Relaxed structures from a DFT study of one Al atom on free-standing graphene with a divacancy whose 4 rim atoms are replaced by O

They can include metastable forms and reference structures, such as a clean host or a free molecule. Learned potentials proposed many of the starting structures, and made any amorphous part.

A slab (AlC66O4), relaxed in r2SCAN+rVV10:
71
Lattice="14.7285 0 0 -7.3642 12.7552 0 0 0 14" pbc="T T F"
C 3.068 3.914 6.239
C 1.842 4.623 6.234
C 4.302 4.615 6.236
C 1.833 6.041 6.233
C 4.293 6.024 6.225
C 3.058 6.738 6.225
C 5.518 6.722 6.234
C 3.049 8.147 6.234
C 5.508 8.141 6.237
C 4.282 8.848 6.235
C 11.67 0.307 6.315
C 4.269 0.377 6.318
C 6.743 0.362 6.302
C 9.215 0.351 6.302
C 11.746 1.722 6.317
O -0.557 1.81 6.323
C 1.836 1.831 6.292
C 4.299 1.797 6.299
C 6.762 1.774 6.295
C 9.236 1.762 6.304
C 0.629 2.516 6.276
C 3.068 2.508 6.274
C 5.523 2.485 6.285
C 7.995 2.477 6.294
C 10.482 2.451 6.307
C 12.933 2.494 6.313
C -1.821 3.887 6.295
C 0.622 3.925 6.254
C 5.528 3.904 6.258
C 7.992 3.889 6.283
C 10.457 3.875 6.298
C -0.608 4.63 6.272
C 6.756 4.602 6.263
C 9.216 4.593 6.288
C 11.668 4.599 6.294
C -3.072 6.024 6.289
C -0.623 6.033 6.269
C 6.747 6.015 6.255
C 9.208 6.011 6.286
C -1.858 6.749 6.284
C 0.604 6.747 6.252
C 7.973 6.729 6.277
C 10.422 6.734 6.291
C 7.957 8.133 6.291
C -4.317 8.159 6.299
C -1.865 8.167 6.291
C 0.595 8.159 6.263
C 6.726 8.843 6.27
C -3.104 8.884 6.304
C -0.64 8.873 6.285
C 1.823 8.858 6.255
C 9.172 8.87 6.31
C 6.695 10.249 6.29
C -5.563 10.26 6.326
C -3.122 10.305 6.316
C -0.642 10.286 6.297
C 1.827 10.278 6.275
C 4.276 10.253 6.255
C -4.385 11.035 6.328
C -1.881 11.001 6.31
C 0.59 10.989 6.293
C 3.05 10.966 6.277
C 5.499 10.952 6.275
O 5.518 12.332 6.319
C -4.303 12.442 6.331
C -1.861 12.414 6.309
C 0.611 12.402 6.3
C 3.086 12.388 6.301
O 1.82 0.424 6.394
O 7.907 10.967 6.391
Al -7.001 12.544 7.775

A slab (AlC66O4), relaxed in r2SCAN+rVV10:
71
Lattice="14.7285 0 0 -7.3642 12.7552 0 0 0 14" pbc="T T F"
C 3.076 3.911 6.235
C 5.535 3.9 6.25
C 1.85 4.618 6.24
C 4.309 4.611 6.227
C 1.839 6.036 6.235
C 4.3 6.02 6.213
C 6.754 6.011 6.243
C 3.064 6.734 6.218
C 5.525 6.717 6.221
C 3.055 8.143 6.233
C 5.515 8.135 6.226
C 4.289 8.844 6.235
C 9.218 0.344 6.324
C 11.661 0.315 6.349
O 1.839 0.427 6.342
C 4.271 0.37 6.321
C 6.747 0.356 6.317
C 11.743 1.723 6.347
C 1.859 1.807 6.292
C 4.308 1.792 6.287
C 6.767 1.769 6.302
C 9.239 1.757 6.322
C 0.662 2.51 6.307
C 3.082 2.505 6.264
C 5.531 2.48 6.279
C 7.999 2.472 6.304
C 10.48 2.452 6.331
C 12.921 2.498 6.348
C -1.814 3.888 6.331
C 0.632 3.915 6.282
C 7.998 3.885 6.287
C 10.461 3.874 6.318
C -0.599 4.625 6.309
C 6.763 4.598 6.257
C 9.222 4.59 6.299
C 11.675 4.599 6.318
C -3.064 6.024 6.312
C -0.616 6.029 6.295
C 9.216 6.009 6.292
C -1.851 6.747 6.309
C 0.611 6.743 6.265
C 7.981 6.724 6.268
C 10.429 6.733 6.306
C 7.966 8.127 6.275
C -4.31 8.159 6.315
C -1.859 8.166 6.314
C 0.601 8.156 6.276
C 6.735 8.833 6.253
C -3.099 8.883 6.325
C -0.634 8.869 6.305
C 1.829 8.854 6.265
C 9.179 8.87 6.31
C 4.289 10.249 6.278
C 6.728 10.241 6.283
C -5.576 10.263 6.332
C -3.124 10.307 6.335
C -0.637 10.281 6.317
C 1.834 10.273 6.297
C 5.521 10.926 6.301
O 7.914 10.948 6.335
C -4.388 11.036 6.342
C -1.879 10.997 6.33
C 0.596 10.984 6.314
C 3.059 10.961 6.309
C -1.857 12.408 6.324
C 0.615 12.396 6.32
C 3.089 12.381 6.333
C -4.313 12.451 6.339
O -0.548 1.792 6.413
O 5.538 12.333 6.411
Al 14.37 0.205 7.787

A slab (AlC66O4), relaxed in r2SCAN+rVV10:
71
Lattice="14.7285 0 0 -7.3642 12.7552 0 0 0 14" pbc="T T F"
O 12.559 0.042 5.999
C 11.577 0.45 6.885
C 11.654 1.806 7.29
C 3.089 12.414 7.271
Al 6.3 12.622 7.314
C 12.851 2.526 7.413
C 9.219 0.356 7.479
O -0.621 1.731 7.51
C 9.209 1.773 7.539
C 10.429 2.496 7.531
C 3.124 10.996 7.477
C 6.749 0.35 7.63
O 1.83 0.388 7.581
C 1.838 1.764 7.612
C 0.638 2.462 7.584
C -1.827 3.899 7.564
C 0.611 3.882 7.626
C -0.603 4.615 7.631
C 11.664 4.608 7.635
C -0.609 10.278 7.62
C 1.881 10.289 7.559
C 0.629 10.984 7.561
C 0.624 12.399 7.57
C 4.269 0.351 7.652
C 4.292 1.774 7.665
C 6.751 1.762 7.66
C 3.061 2.479 7.663
C 5.514 2.468 7.695
C 7.977 2.473 7.651
C 3.06 3.888 7.698
C 7.983 3.883 7.738
C 10.44 3.898 7.656
C 1.836 4.596 7.679
C 9.208 4.594 7.748
C -3.057 6.023 7.702
C -0.604 6.024 7.668
C 1.843 6.024 7.701
C -1.836 6.742 7.687
C 0.624 6.741 7.682
C 3.071 6.732 7.745
C -1.836 8.158 7.691
C 0.628 8.16 7.666
C 3.083 8.153 7.727
C -3.076 8.869 7.729
C -0.608 8.866 7.653
C 1.861 8.868 7.657
C -3.1 10.29 7.707
C 4.359 10.297 7.73
C -4.367 11.01 7.738
C -1.857 10.985 7.653
C -4.309 12.423 7.659
C -1.851 12.396 7.65
C 5.519 3.887 7.751
C 4.293 4.595 7.753
C 6.749 4.589 7.793
C 4.295 6.008 7.792
C 9.22 6.001 7.808
C 10.44 6.723 7.774
C -4.287 8.143 7.789
C 4.317 8.868 7.801
C -5.543 10.233 7.85
C 6.75 5.997 7.861
C 5.52 6.706 7.863
C 7.99 6.699 7.875
C 5.524 8.123 7.903
C 7.996 8.09 7.922
C 9.205 8.84 7.864
C 5.636 10.933 7.922
C 6.77 8.78 7.968
C 6.761 10.162 8.001
O 7.955 10.894 7.963

A slab (AlC66O4, net moment 1 μB), relaxed in r2SCAN+rVV10:
71
Lattice="14.7285 0 0 -7.3642 12.7552 0 0 0 14" pbc="T T F"
O 12.344 0.145 5.94
Al 6.497 12.438 6.688
C 11.514 0.487 6.918
C 3.069 12.43 7.349
C 11.65 1.807 7.426
O -0.628 1.76 7.458
C 12.874 2.51 7.503
C 3.131 10.999 7.473
C 9.214 0.362 7.637
C 0.622 2.453 7.605
C 1.891 10.291 7.602
C 4.385 10.306 7.644
C 1.829 1.758 7.707
C 9.208 1.776 7.731
C 10.433 2.493 7.712
C -1.825 3.888 7.66
C 0.618 3.878 7.652
C -0.594 4.608 7.676
C 1.844 4.597 7.72
C -0.595 6.02 7.724
C 1.851 6.024 7.736
C 0.632 6.738 7.723
C 0.638 8.159 7.716
C 3.096 8.159 7.742
C -0.597 8.862 7.739
C 1.872 8.869 7.685
C -0.598 10.277 7.734
C 0.636 10.985 7.666
C 5.677 10.967 7.731
C 0.624 12.402 7.719
C 4.276 0.349 7.81
C 6.75 0.348 7.799
O 1.857 0.38 7.761
C 4.286 1.775 7.814
C 6.748 1.764 7.841
C 3.057 2.477 7.77
C 7.976 2.472 7.843
C 3.064 3.89 7.77
C 10.444 3.895 7.835
C 4.296 4.596 7.84
C 11.668 4.599 7.776
C -3.051 6.016 7.832
C -1.827 6.735 7.781
C 3.082 6.735 7.78
C -1.827 8.152 7.795
C 4.331 8.878 7.785
C -3.09 10.287 7.846
C -1.848 10.982 7.794
C -4.307 12.427 7.815
C -1.847 12.393 7.807
C 5.512 2.471 7.854
C 5.518 3.888 7.884
C 7.98 3.887 7.92
C 6.749 4.59 7.941
C 9.211 4.595 7.929
C 4.299 6.012 7.851
C 5.525 6.712 7.934
C 10.45 6.719 7.922
C -4.275 8.136 7.929
C 5.531 8.129 7.93
C -3.065 8.864 7.858
C -4.354 11.006 7.88
C 6.752 6.003 7.982
C 9.222 6.001 7.97
C 7.991 6.699 8.015
C 7.995 8.097 8.048
C 6.775 8.788 8.031
C 9.218 8.833 7.999
C -5.538 10.223 7.976
C 6.771 10.18 7.985
O 7.986 10.869 8.06

A slab (C66O4), relaxed in r2SCAN+rVV10:
70
Lattice="14.7285 0 0 -7.3642 12.7552 0 0 0 14" pbc="T T F"
C 11.684 0.3 7.007
O 1.857 0.409 7
C 4.272 0.369 7.006
C 6.747 0.357 7.013
C 9.22 0.353 7.015
C 11.746 1.724 7.002
O -0.577 1.814 6.994
C 1.839 1.787 6.997
C 4.295 1.796 7.007
C 6.761 1.774 7.013
C 9.238 1.763 7.011
C 0.626 2.488 6.993
C 3.065 2.497 7.001
C 5.524 2.486 7.01
C 7.994 2.476 7.011
C 10.485 2.453 7.004
C 12.948 2.49 6.994
C -1.818 3.886 6.988
C 0.628 3.904 6.99
C 3.07 3.91 6.999
C 5.529 3.904 7.007
C 7.99 3.893 7.006
C 10.458 3.877 6.997
C -0.595 4.619 6.986
C 1.849 4.615 6.993
C 4.303 4.611 7.003
C 6.758 4.604 7.006
C 9.219 4.597 6.999
C 11.671 4.598 6.989
C -3.067 6.023 6.986
C -0.612 6.028 6.986
C 1.839 6.033 6.995
C 4.296 6.026 7.004
C 6.75 6.019 7.004
C 9.21 6.016 6.995
C -1.846 6.744 6.985
C 0.614 6.741 6.991
C 3.068 6.735 7.002
C 5.525 6.727 7.005
C 7.976 6.733 6.999
C 10.431 6.738 6.989
C 3.061 8.15 7.006
C 5.515 8.145 7.006
C 7.959 8.142 6.998
C -4.307 8.163 6.99
C -1.855 8.163 6.99
C 0.606 8.156 6.997
C -3.094 8.884 6.991
C -0.626 8.867 6.996
C 1.835 8.857 7.005
C 4.294 8.85 7.009
C 6.736 8.856 7.003
C 9.182 8.875 6.994
C -5.584 10.27 6.996
C -3.121 10.308 6.997
C -0.63 10.284 7.004
C 1.84 10.275 7.011
C 4.299 10.263 7.011
C 6.738 10.273 7.003
O 7.941 10.947 6.999
C -4.382 11.036 6.998
C -1.874 10.997 7.004
C 0.603 10.986 7.011
C 3.069 10.965 7.013
C 5.525 10.973 7.007
C -1.856 12.408 7.009
C 0.617 12.404 7.015
C 3.092 12.391 7.013
O 5.507 12.352 7.004
C -4.32 12.46 7.002
